Relaxed structures from a DFT study of interstitial H near the interface of amorphous HfO2 on amorphous InGaZnO4

They can include metastable forms and reference structures, such as a clean host or a free molecule. Learned potentials proposed many of the starting structures, and made any amorphous part.

A periodic cell (Ga20HHf40In20O160Zn20, net moment 1 μB), relaxed in r2SCAN:
261
Lattice="11 0 0 0 11 0 0 0 26.3517" pbc="T T T"
O 7.894 1.05 0.042
O 6.067 8.38 0.096
In 1.734 9.294 0.259
O 5.193 0.066 0.448
O 4.383 5.696 0.421
Ga 0.856 4.328 0.72
O 3.457 8.255 0.658
In 9.553 2.141 0.926
O 10.35 5.562 0.858
Zn 5.247 2.014 1.004
O 0.224 7.932 1.124
O 7.624 9.786 1.523
Zn 6.981 7.49 1.605
O 7.183 5.419 1.696
In 4.85 9.564 1.831
O 0.743 10.283 1.839
In 1.881 1.032 1.935
In 9.694 9.551 1.876
O 0.727 2.82 1.966
O 1.84 5.357 1.974
Zn 7.283 0.597 2.089
O 3.66 2.145 2.186
Ga 8.996 5.507 2.242
In 3.658 6.58 2.214
O 6.644 2.418 2.336
O 8.797 7.46 2.286
Ga 0.678 6.769 2.497
O 9.276 0.819 2.642
O 9.226 3.651 2.648
O 5.367 7.747 2.785
O 3.202 10.438 2.826
Zn 2.971 3.764 2.908
Zn 6.216 4.196 2.947
O 2.015 7.829 3.123
O 4.514 4.886 3.447
O 5.845 10.858 3.395
O 10.463 5.928 3.63
Ga 1.615 9.609 3.593
Zn 4.229 0.93 3.722
In 0.108 3.837 3.797
Zn 8.164 2.45 3.881
O 10.36 9.28 3.929
O 1.226 0.612 4.091
O 7.673 5.995 4.513
In 9.131 7.604 4.527
In 10.196 0.368 4.613
O 1.999 3.999 4.577
In 5.789 7.202 4.771
Ga 6.834 10.39 4.85
O 6.758 3.297 4.999
O 3.67 6.808 4.96
O 7.305 8.665 4.975
O 8.165 0.698 5.218
O 10.191 2.631 5.198
O 3.731 1.737 5.386
O 2.07 9.431 5.444
In 3.664 4.79 5.564
Ga 7.275 4.823 5.882
In 2.021 0.63 6.102
Zn 5.415 2.185 6.07
Ga 3.002 8.004 6.139
O 5.971 0.099 6.332
O 5.652 5.612 6.323
O 9.929 7.532 6.477
O 10.966 10.752 6.51
O 4.768 8.47 6.709
Zn 0.396 8.813 6.791
Ga 10.632 3.067 6.947
Ga 7.736 0.992 7.085
O 0.085 4.781 7.417
O 8.349 4.904 7.381
O 1.832 7.451 7.432
Ga 4.879 10.142 7.475
O 0.995 1.935 7.622
O 3.282 4.489 7.593
Ga 9.771 6.11 7.586
O 6.461 2.267 7.692
Zn 5.565 6.966 7.734
O 3.145 10.73 7.714
O 9.189 2.18 7.768
Zn 1.748 5.616 8.091
O 8.461 10.606 8.065
In 10.395 0.415 8.464
O 7.211 7.267 8.693
In 7.794 3.488 8.914
O 0.593 9.556 8.855
O 5.746 10.407 9.057
Zn 2.028 2.276 9.174
Ga 4.201 4.528 9.269
O 4.515 6.442 9.264
O 10.274 6.681 9.331
In 7.574 9.192 9.26
Ga 2.381 9.998 9.258
Zn 5.5 1.389 9.425
O 3.935 2.664 9.563
O 6.089 4.475 10.03
O 3.647 8.9 10
O 2.411 5.383 10.121
Ga 10.909 8.336 10.08
O 2.171 0.462 10.305
O 7.165 1.979 10.265
O 10.068 0.954 10.445
Ga 3.158 7.137 10.537
O 9.049 3.971 10.558
In 6.336 6.587 10.55
O 9.282 9.031 10.62
Ga 9.649 5.692 10.772
O 1.33 2.737 10.968
O 1.404 7.891 11.085
O 6.498 8.762 11.108
Ga 4.928 9.838 11.091
In 8.245 0.604 11.325
O 5.104 0.662 11.329
Zn 0.644 0.612 11.553
In 3.414 1.813 11.575
Ga 1.716 4.394 11.633
O 8.19 6.409 11.627
Zn 6.721 3.312 11.698
O 0.014 5.207 11.91
O 4.55 6.739 11.893
O 3.503 3.894 12.149
In 9.853 3.183 12.385
In 8.566 8.422 12.547
O 0.327 9.963 12.577
O 4.221 9.399 12.77
O 7.911 2.141 12.875
Ga 4.46 5.213 12.884
Ga 1.068 8.326 12.962
O 8.12 10.492 13.047
O 10.78 1.561 13.234
O 6.183 4.504 13.159
O 2.681 1.007 13.344
O 10.399 7.479 13.349
Zn 5.5 8.202 13.437
O 2.018 6.69 13.47
O 1.206 3.917 13.599
Zn 7.766 5.765 13.663
O 7.204 7.595 13.845
Zn 10.226 10.707 13.905
O 9.397 4.568 13.96
Hf 0.229 5.71 14.09
Zn 3.292 10.303 14.146
Hf 1.447 2.115 14.44
Hf 7.438 0.968 14.608
O 4.254 5.505 14.719
O 1.855 8.844 14.76
O 5.682 2.255 15.073
Hf 2.99 7.122 15.28
O 4.71 8.196 15.304
Hf 5.676 4.234 15.381
O 8.976 10.87 15.4
O 0.691 0.309 15.521
O 8.469 2.358 15.694
O 7.352 5.202 15.663
O 6.107 10.832 15.715
O 2.916 2.625 15.825
O 1.663 5.617 15.859
O 10.2 6.024 15.874
O 0.156 2.783 15.963
Hf 9.182 4.274 16.144
O 3.383 10.713 16.055
Hf 10.026 1.144 16.542
Hf 4.535 1.262 16.513
Hf 5.833 9.045 16.735
Hf 1.322 9.743 16.705
O 7.512 8.065 16.917
O 10.789 8.274 17.124
O 2.399 7.862 17.156
O 5.396 4.302 17.331
Hf 1.794 3.417 17.415
Hf 0.566 6.418 17.41
O 10.873 4.366 17.631
O 10.506 10.631 17.835
O 8.302 4.586 17.942
O 5.09 7.415 17.903
O 5.865 1.476 18.037
Hf 6.721 6.109 18.122
Hf 9.032 8.758 18.131
O 3.484 2.288 18.233
O 9.333 1.966 18.28
O 2.264 10.329 18.336
O 5.116 9.931 18.508
O 2.109 5.18 18.555
O 7.965 10.415 18.567
O 1.073 2.162 18.773
Hf 3.56 8.545 18.998
Hf 5.232 3.227 19.143
Hf 9.779 3.758 19.225
O 8.13 7.167 19.173
O 10.611 6.145 19.325
Hf 9.65 0.425 19.634
Hf 6.316 0.257 19.74
Hf 2.596 0.869 19.677
O 5.851 5.3 19.69
O 1.647 7.866 19.692
O 9.963 8.953 19.976
H 1.18 3.44 20.06
O 6.866 2.525 20.155
Hf 1.437 5.954 20.338
O 4.565 1.289 20.367
O 8.694 4.759 20.538
O 0.496 0.183 20.623
O 0.587 3.985 20.628
O 4.22 7.572 20.624
O 3.024 9.959 20.609
O 9.735 2.226 20.753
O 4.16 3.829 20.776
O 8.107 0.189 20.935
Hf 9.254 6.686 20.898
Hf 0.742 9.169 21.092
O 2.251 1.995 21.401
O 5.985 9.911 21.427
Hf 4.672 5.717 21.59
Hf 7.556 3.542 21.748
O 0.152 7.014 21.749
O 7.917 7.823 21.856
Hf 0.36 2.082 21.953
O 2.538 5.933 21.994
Hf 4.13 2.341 22.328
O 6.518 5.199 22.263
Hf 4.174 9.23 22.253
Hf 7.886 9.772 22.393
O 2.074 8.685 22.593
O 10.096 9.546 22.566
O 4.035 0.226 22.834
O 8.949 5.603 22.849
O 6.163 2.426 22.861
O 5.084 7.374 23.062
O 4.152 4.288 23.205
O 8.725 2.854 23.256
O 0.642 0.737 23.474
O 0.401 3.341 23.505
Hf 1.527 6.96 23.476
Hf 7.251 6.712 23.559
O 8.52 0.087 24.004
O 7.241 8.755 24.102
O 3.26 2.114 24.29
Hf 9.682 4.399 24.353
Hf 10.38 10.372 24.42
O 3.969 9.257 24.492
O 6.121 0.302 24.552
Hf 7.305 1.99 24.586
O 0.092 5.993 24.594
O 2.951 6.332 24.7
Hf 4.122 0.232 24.871
O 5.891 5.828 24.87
O 0.614 8.595 24.892
Hf 1.21 2.037 25.03
Hf 3.994 4.337 25.18
O 8.484 6.349 25.24
Hf 4.588 7.411 25.317
O 8.207 3.624 25.582
O 5.556 3.046 25.718
Hf 7.257 10.018 25.792
O 10.788 0.773 25.912
O 10.73 3.308 25.914
Hf 10.152 7.241 25.884
O 9.292 9.221 25.906
O 2.243 3.679 26
O 2.378 0.379 26.105
Zn 6.825 4.825 26.26

A periodic cell (Ga20HHf40In20O160Zn20, net moment 1 μB), relaxed in r2SCAN:
261
Lattice="11 0 0 0 11 0 0 0 26.3517" pbc="T T T"
O 7.963 1.085 0.04
O 6.074 8.388 0.1
In 1.733 9.307 0.261
O 4.349 5.729 0.421
O 5.22 0.072 0.464
Ga 0.82 4.319 0.71
O 3.458 8.276 0.658
O 10.327 5.555 0.819
Zn 5.24 2.021 1.032
In 9.659 2.055 0.983
O 0.217 7.93 1.128
O 7.64 9.8 1.511
Zn 6.961 7.437 1.583
O 7.179 5.383 1.67
In 4.865 9.559 1.836
O 0.745 10.282 1.845
In 1.901 1.02 1.94
In 9.694 9.529 1.888
O 0.703 2.789 1.952
O 1.814 5.337 1.975
Zn 7.289 0.602 2.085
O 3.656 2.142 2.216
Ga 8.992 5.486 2.213
In 3.643 6.583 2.221
O 8.776 7.443 2.268
O 6.643 2.402 2.371
Ga 0.672 6.764 2.498
O 9.231 3.634 2.649
O 9.288 0.777 2.666
O 5.368 7.733 2.781
O 3.21 10.427 2.833
Zn 2.971 3.771 2.91
Zn 6.222 4.19 2.966
O 2.013 7.82 3.119
O 4.513 4.886 3.446
O 5.851 10.844 3.397
O 10.449 5.92 3.614
Ga 1.621 9.603 3.597
Zn 4.239 0.917 3.739
In 0.103 3.831 3.799
Zn 8.165 2.447 3.902
O 10.359 9.253 3.932
O 1.226 0.599 4.097
O 7.657 5.98 4.506
In 9.12 7.582 4.521
In 10.197 0.345 4.627
O 1.993 3.995 4.575
In 5.78 7.195 4.771
Ga 6.837 10.38 4.855
O 6.751 3.292 5.012
O 3.661 6.8 4.96
O 7.303 8.653 4.976
O 8.164 0.691 5.223
O 10.185 2.622 5.197
O 3.726 1.73 5.396
O 2.068 9.419 5.446
In 3.659 4.782 5.569
Ga 7.267 4.82 5.89
In 2.019 0.619 6.109
Zn 5.408 2.18 6.081
Ga 2.998 7.994 6.145
O 5.967 0.09 6.332
O 5.644 5.609 6.327
O 9.925 7.515 6.47
O 10.965 10.736 6.516
O 4.764 8.462 6.708
Zn 0.39 8.796 6.793
Ga 10.626 3.057 6.948
Ga 7.731 0.983 7.09
O 0.08 4.771 7.417
O 8.343 4.896 7.385
O 1.826 7.439 7.434
Ga 4.876 10.134 7.476
O 0.989 1.924 7.621
O 3.276 4.48 7.595
Ga 9.767 6.099 7.587
O 6.457 2.256 7.699
Zn 5.56 6.962 7.739
O 3.141 10.717 7.717
O 9.184 2.17 7.77
Zn 1.742 5.606 8.099
O 8.458 10.594 8.063
In 10.39 0.405 8.466
O 7.206 7.261 8.696
In 7.789 3.479 8.92
O 0.588 9.548 8.854
O 5.744 10.4 9.055
Zn 2.025 2.268 9.171
Ga 4.197 4.52 9.272
O 4.508 6.435 9.265
O 10.268 6.675 9.329
In 7.568 9.185 9.263
Ga 2.376 9.988 9.263
Zn 5.495 1.379 9.429
O 3.933 2.654 9.561
O 6.085 4.468 10.027
O 3.645 8.894 10.005
O 2.403 5.379 10.12
Ga 10.9 8.33 10.077
O 2.164 0.455 10.305
O 7.16 1.969 10.271
O 10.06 0.946 10.444
Ga 3.153 7.13 10.539
O 9.046 3.963 10.556
In 6.33 6.581 10.554
O 9.277 9.027 10.619
Ga 9.643 5.686 10.772
O 1.33 2.731 10.964
O 1.398 7.894 11.078
O 6.494 8.759 11.109
Ga 4.922 9.829 11.101
In 8.243 0.599 11.336
O 5.094 0.653 11.33
Zn 0.637 0.615 11.552
In 3.406 1.809 11.575
Ga 1.71 4.388 11.634
O 8.185 6.404 11.625
Zn 6.708 3.299 11.701
O 0.009 5.204 11.907
O 4.545 6.735 11.892
O 3.503 3.891 12.136
In 9.841 3.185 12.391
In 8.564 8.418 12.549
O 0.318 9.965 12.579
O 4.22 9.395 12.782
O 7.906 2.134 12.881
Ga 4.457 5.207 12.882
Ga 1.06 8.328 12.954
O 8.114 10.485 13.053
O 10.782 1.563 13.225
O 6.173 4.492 13.153
O 10.395 7.48 13.347
O 2.682 1.01 13.35
O 2.015 6.699 13.456
Zn 5.502 8.206 13.456
O 1.217 3.923 13.592
Zn 7.754 5.755 13.658
O 7.202 7.589 13.842
Zn 10.224 10.714 13.911
O 9.396 4.572 13.956
Hf 0.225 5.712 14.092
Zn 3.289 10.308 14.153
Hf 1.443 2.124 14.441
Hf 7.432 0.967 14.621
O 4.248 5.504 14.715
O 1.847 8.851 14.756
O 5.665 2.249 15.082
Hf 2.984 7.121 15.266
O 4.707 8.198 15.317
Hf 5.663 4.229 15.392
O 8.976 10.88 15.405
O 0.688 0.315 15.524
O 7.339 5.19 15.636
O 8.454 2.36 15.696
O 6.1 10.836 15.742
O 2.899 2.61 15.849
O 1.653 5.636 15.836
O 0.129 2.798 15.931
O 10.197 6.025 15.875
Hf 9.175 4.281 16.143
O 3.379 10.709 16.067
Hf 4.523 1.26 16.524
Hf 10.023 1.165 16.552
Hf 1.3 9.73 16.682
Hf 5.814 9.047 16.758
O 7.491 8.059 16.922
O 2.388 7.849 17.146
O 10.785 8.274 17.11
O 5.391 4.285 17.343
Hf 1.756 3.365 17.447
Hf 0.58 6.42 17.41
O 10.874 4.357 17.621
O 10.467 10.617 17.825
O 8.293 4.637 17.919
O 5.067 7.412 17.92
O 5.837 1.484 18.067
Hf 9.021 8.773 18.117
Hf 6.711 6.112 18.156
O 9.315 1.99 18.272
O 3.446 2.271 18.274
O 2.245 10.289 18.334
O 5.087 9.928 18.535
O 2.088 5.143 18.562
O 7.939 10.419 18.562
O 1.008 2.005 18.654
Hf 3.53 8.502 19.008
Hf 5.187 3.225 19.161
Hf 9.8 3.803 19.242
O 8.091 7.208 19.191
O 10.568 6.152 19.287
Hf 9.645 0.438 19.617
Hf 2.508 0.814 19.64
Hf 6.285 0.25 19.748
O 5.768 5.306 19.702
O 1.648 7.798 19.7
O 9.966 8.97 19.958
O 6.79 2.557 20.219
O 4.51 1.277 20.401
O 8.583 4.81 20.45
Hf 1.352 5.802 20.357
O 0.508 0.233 20.619
O 2.962 9.95 20.622
O 9.591 2.257 20.716
O 0.376 4.052 20.736
O 4.242 7.615 20.66
O 4.057 3.813 20.785
O 8.096 0.177 20.922
Hf 9.244 6.688 20.875
H 2.483 3.056 20.986
Hf 0.765 9.151 21.052
O 2.204 2.193 21.383
O 5.98 9.917 21.447
Hf 4.66 5.724 21.588
Hf 7.637 3.567 21.744
O 0.134 7.032 21.741
O 7.925 7.812 21.868
Hf 0.168 2.304 21.957
O 2.53 5.919 21.968
O 6.503 5.185 22.257
Hf 4.175 9.221 22.254
Hf 4.269 2.31 22.387
Hf 7.901 9.759 22.38
O 10.105 9.553 22.549
O 2.073 8.693 22.601
O 4.041 0.249 22.845
O 8.923 5.524 22.795
O 6.257 2.437 22.903
O 5.082 7.37 23.062
O 8.943 2.786 23.171
O 4.181 4.27 23.208
O 0.6 0.848 23.417
Hf 1.528 6.959 23.44
O 0.483 3.459 23.545
Hf 7.232 6.697 23.553
O 8.55 0.096 23.985
O 7.231 8.768 24.095
O 3.295 2.12 24.299
Hf 9.703 4.448 24.346
Hf 10.433 10.386 24.375
Hf 7.473 1.918 24.531
O 3.999 9.273 24.483
O 6.153 0.335 24.574
O 0.094 6.034 24.584
O 2.95 6.346 24.676
Hf 4.152 0.236 24.901
O 5.889 5.853 24.89
O 0.627 8.627 24.89
Hf 1.223 2.052 24.999
Hf 3.965 4.351 25.186
O 8.513 6.389 25.177
Hf 4.582 7.415 25.323
O 8.116 3.687 25.374
O 5.486 3.113 25.815
Hf 7.273 10.008 25.793
O 10.852 0.747 25.898
O 10.679 3.278 25.908
Hf 10.153 7.277 25.867
O 9.304 9.247 25.878
O 2.211 3.692 25.995
O 2.414 0.384 26.112
Zn 6.743 4.736 26.266

A periodic cell (Ga20HHf40In20O160Zn20, charge -1), relaxed in r2SCAN:
261
Lattice="11 0 0 0 11 0 0 0 26.3517" pbc="T T T"
O 7.966 1.069 0.07
O 6.082 8.461 0.133
In 1.74 9.33 0.276
O 4.411 5.804 0.492
O 5.195 0.171 0.563
Ga 0.856 4.358 0.728
O 3.464 8.309 0.735
In 9.611 2.159 0.922
O 10.395 5.627 0.939
Zn 5.245 2.105 1.064
O 0.2 7.993 1.143
O 7.2 5.433 1.648
Zn 6.981 7.489 1.586
O 7.661 9.812 1.551
In 1.897 1.065 1.946
In 4.872 9.604 1.869
In 9.714 9.579 1.88
O 0.754 10.319 1.883
O 0.72 2.85 1.992
O 1.851 5.382 2
Zn 7.291 0.641 2.055
O 3.654 2.188 2.252
Ga 8.99 5.53 2.26
In 3.634 6.651 2.277
O 8.777 7.471 2.335
O 6.633 2.447 2.426
Ga 0.638 6.777 2.48
O 9.279 0.871 2.666
O 9.219 3.686 2.669
O 5.39 7.774 2.809
Zn 2.949 3.818 2.917
Zn 6.196 4.263 2.871
O 3.211 10.461 2.881
O 1.962 7.844 3.153
O 5.862 10.89 3.413
O 4.518 4.909 3.479
Ga 1.605 9.639 3.599
Zn 4.242 0.959 3.75
O 10.459 5.953 3.673
In 0.095 3.867 3.811
Zn 8.13 2.487 3.888
O 10.337 9.315 3.947
O 1.218 0.664 4.114
O 7.656 6.007 4.541
In 9.122 7.628 4.532
In 10.18 0.409 4.603
O 1.986 4.042 4.598
In 5.8 7.226 4.784
O 3.676 6.856 4.937
Ga 6.839 10.414 4.866
O 7.3 8.688 5.017
O 6.758 3.295 5.078
O 8.155 0.72 5.244
O 10.174 2.668 5.21
O 3.721 1.771 5.411
O 2.051 9.464 5.451
In 3.646 4.841 5.566
Ga 7.247 4.84 5.911
In 2.004 0.665 6.106
Zn 5.4 2.207 6.095
Ga 2.988 8.037 6.123
O 5.944 0.122 6.334
O 5.624 5.644 6.332
O 9.902 7.544 6.485
O 10.947 10.765 6.489
O 4.74 8.508 6.715
Zn 0.38 8.818 6.775
Ga 10.596 3.088 6.96
Ga 7.694 1.015 7.102
O 0.045 4.801 7.431
O 8.31 4.922 7.416
O 1.807 7.442 7.381
Ga 4.846 10.18 7.487
O 0.971 1.961 7.602
O 3.259 4.52 7.578
Ga 9.73 6.13 7.601
O 6.421 2.279 7.731
Zn 5.525 7.002 7.742
O 3.108 10.755 7.717
O 9.151 2.198 7.768
O 8.413 10.603 8.041
Zn 1.715 5.633 8.101
In 10.359 0.4 8.411
O 7.167 7.305 8.684
O 0.56 9.547 8.815
In 7.759 3.488 8.95
O 5.707 10.458 9.062
Zn 1.965 2.315 9.184
Ga 4.157 4.561 9.274
O 4.464 6.47 9.252
O 10.21 6.704 9.333
In 7.51 9.23 9.278
Ga 2.33 10.03 9.266
Zn 5.44 1.436 9.486
O 3.877 2.717 9.581
O 6.05 4.501 10.025
O 3.598 8.936 9.998
O 2.357 5.426 10.103
Ga 10.843 8.37 10.068
O 2.092 0.506 10.281
O 7.138 1.972 10.291
O 10.085 0.928 10.353
Ga 3.105 7.17 10.543
O 8.981 3.989 10.603
In 6.275 6.623 10.551
O 9.218 9.056 10.596
Ga 9.563 5.721 10.779
O 1.281 2.825 10.938
O 1.348 7.932 11.039
O 6.405 8.771 11.076
Ga 4.87 9.882 11.106
O 4.952 0.714 11.32
In 8.352 0.707 11.373
Zn 0.608 0.606 11.566
In 3.291 1.891 11.624
Ga 1.628 4.476 11.648
O 8.12 6.475 11.611
Zn 6.722 3.344 11.724
O 10.937 5.29 11.905
O 4.494 6.767 11.872
O 3.384 3.96 12.206
In 9.848 3.268 12.497
O 0.186 9.908 12.508
In 8.534 8.473 12.56
O 4.183 9.454 12.787
O 7.891 2.194 12.885
Ga 4.395 5.267 12.897
Ga 1.005 8.31 12.937
O 7.843 10.485 12.913
O 10.651 1.483 13.086
O 6.121 4.543 13.158
O 2.458 1.058 13.328
O 1.97 6.674 13.35
O 10.321 7.512 13.396
Zn 5.498 8.327 13.493
O 0.951 3.889 13.595
Zn 7.653 5.8 13.687
O 7.175 7.623 13.864
O 9.207 4.651 13.968
Zn 10.269 10.685 13.958
Hf 0.144 5.752 14.134
Zn 3.174 10.381 14.105
Hf 7.259 0.909 14.526
Hf 1.24 2.111 14.569
O 4.198 5.492 14.728
O 1.816 8.864 14.671
O 5.472 2.151 14.797
Hf 2.975 7.19 15.197
O 4.74 8.193 15.319
O 8.828 10.782 15.261
Hf 5.514 4.09 15.364
O 0.526 0.293 15.501
O 10.554 2.672 15.64
O 1.582 5.808 15.698
O 5.997 10.762 15.682
O 8.066 2.236 15.807
O 10.126 5.868 15.93
O 2.548 2.596 15.955
O 7.125 5.084 15.955
O 3.215 10.753 16.009
Hf 9.13 4.102 16.13
Hf 9.767 1.033 16.526
Hf 4.527 1.205 16.462
Hf 1.359 9.755 16.733
Hf 5.937 8.945 16.765
O 7.679 8.036 16.874
O 4.708 3.55 17.047
O 2.53 7.902 17.094
O 10.879 8.193 17.108
Hf 0.584 6.269 17.408
O 0.215 4.132 17.577
O 5.28 7.279 17.85
O 10.573 10.584 17.782
Hf 2.204 3.357 17.853
O 5.936 1.31 17.966
O 8.658 4.623 17.967
Hf 7.056 6.075 17.965
Hf 9.172 8.746 18.122
O 3.474 1.654 18.165
O 9.465 1.949 18.29
O 2.186 5.406 18.445
O 2.274 10.145 18.419
O 5.169 9.75 18.511
O 8.066 10.416 18.45
Hf 3.598 8.307 18.929
O 1.193 2.105 19.034
O 6.15 4.773 19.044
Hf 5.223 2.975 19.065
O 8.286 7.149 19.188
Hf 10.108 3.716 19.282
O 10.701 6.022 19.338
H 3.396 3.675 19.36
Hf 9.831 0.381 19.647
Hf 6.43 0.177 19.692
Hf 2.679 0.681 19.744
O 1.627 7.859 19.666
O 10.06 9.073 19.953
O 6.965 2.238 20.087
O 3.909 6.793 20.31
O 4.653 1.188 20.393
Hf 1.62 5.909 20.353
O 8.776 4.616 20.602
O 3.256 9.723 20.619
O 0.698 0.119 20.681
O 9.926 2.122 20.725
O 0.632 4.111 20.761
O 8.231 0.071 20.869
Hf 9.344 6.535 20.92
O 5.017 3.739 21.082
Hf 0.818 9.092 21.073
O 2.496 2.014 21.447
Hf 7.274 3.555 21.548
O 6.057 9.857 21.458
O 0.225 7.045 21.737
Hf 0.585 2.287 21.789
O 8.037 7.822 21.829
Hf 4.584 5.683 21.879
O 6.594 5.414 22.174
O 2.471 5.766 22.192
Hf 4.251 2.291 22.413
Hf 4.241 9.346 22.365
Hf 7.994 9.743 22.35
O 2.156 8.673 22.638
O 10.156 9.527 22.596
O 4.142 0.247 22.942
O 9.059 5.766 22.925
O 6.243 2.357 22.966
O 5.013 7.449 23
O 8.675 3.011 23.068
O 4.138 4.241 23.336
O 0.72 0.806 23.465
O 0.446 3.36 23.517
Hf 1.53 6.967 23.502
Hf 7.337 6.774 23.551
O 8.607 0.159 23.97
O 7.274 8.797 24.094
Hf 9.74 4.358 24.227
O 3.325 2.092 24.405
Hf 10.492 10.427 24.36
Hf 7.506 1.938 24.484
O 0.11 6.009 24.646
O 3.99 9.316 24.609
O 6.19 0.327 24.658
O 5.896 5.922 24.849
O 2.971 6.393 24.773
O 0.648 8.639 24.919
Hf 4.19 0.281 25.012
Hf 1.244 2.063 25.009
Hf 4.001 4.4 25.308
O 8.455 6.42 25.328
Hf 4.595 7.465 25.377
O 8.277 3.599 25.499
Hf 7.343 10.03 25.806
O 10.848 0.815 25.925
O 5.555 3.211 25.881
O 10.756 3.362 25.914
Hf 10.158 7.266 25.882
O 9.339 9.277 25.896
O 2.273 3.699 26.073
O 2.412 0.384 26.194
Zn 6.913 4.837 26.166
